Tetragonal K2CdSiSe4 from first principles

This crystal was derived from Ag2CdSiSe4 (I-42m; itself a constructed crystal) by replacing Ag by K.

Method
PBEsol: plane-wave DFT (VASP), gave the structure
HSE06: hybrid DFT (VASP), relaxed for itself
PET-MAD-S 1.6: machine-learned potential, relaxed for itself

Computing times, on virtual CPUs of a shared Intel Xeon server
Method | k-points | One run
PBEsol (VASP) | 6×6×6 | 3.1 min on 1 CPU
r2SCAN (VASP) | 6×6×6 | 4.8 min on 2 CPUs
MS0 (VASP) | 6×6×6 | 7.8 min on 2 CPUs
PBE0 (VASP) | 3×3×3 | 2.6 min on 12 CPUs
HSE06 (VASP) | 3×3×3 | 2.3 min on 16 CPUs
PET-MAD-S 1.6 | n/a | 1 s on 1 CPU
One run is the wall time to compute the 8-atom cell from scratch, at fixed geometry with those k-points, plus any analysis of its bands, orbitals and charges, which differs between methods. Semilocal runs correct the energies, forces and stresses of PBE0 (VASP) and HSE06 (VASP) for a coarse k-mesh, and a single run's time leaves them out.

The cell's proportions changed by 28% as it relaxed. A machine-learned potential finds that this structure, once disturbed, distorts and gains at least 74 meV per atom. The HSE06 k-mesh is coarse, which can put its gap about 0.1 eV off.

Structure
The crystal is tetragonal (I-42m). Its primitive cell in extended XYZ format, in Å:
8
Lattice="-2.8911 2.8911 7.5501 2.8911 -2.8911 7.5501 2.8911 2.8911 -7.5501" pbc="T T T"
Si 0 0 7.55
Se 1.272 -1.272 6.142
Se 1.619 1.619 1.409
Se -1.272 1.272 6.142
Se 1.272 1.272 8.959
K 2.891 0 3.775
K 0 2.891 3.775
Cd 0 0 0

K has 4 Se at 3.14 Å; Cd has 4 Se at 2.69 Å; Si has 4 Se at 2.29 Å.

Stability
At 0 K, PBEsol finds it unstable against strain.

Properties
Property | PBEsol | HSE06 | PET-MAD-S 1.6
Band gap (eV) | 0.84 | 1.81 | n/a
Formation energy (eV/atom) | −0.717 | −0.862 | −0.912
Volume per atom (Å³) | 31.55 | 32.38 | 32.25
Mean static permittivity | 7.8 | n/a | n/a
Harmonic-mean electron mass (m_e) | 0.220 | 0.242 | n/a
Harmonic-mean hole mass (m_e) | 1.22 | 1.24 | n/a

In PBEsol the gap is indirect; the valence edge is mainly Se p; the conduction edge is mainly Se s and Cd s. PBE0 typically makes a semiconductor's gap 0.5 eV too wide. The hybrid PBE0 in the program VASP disagrees on the band gap, giving 2.47 eV.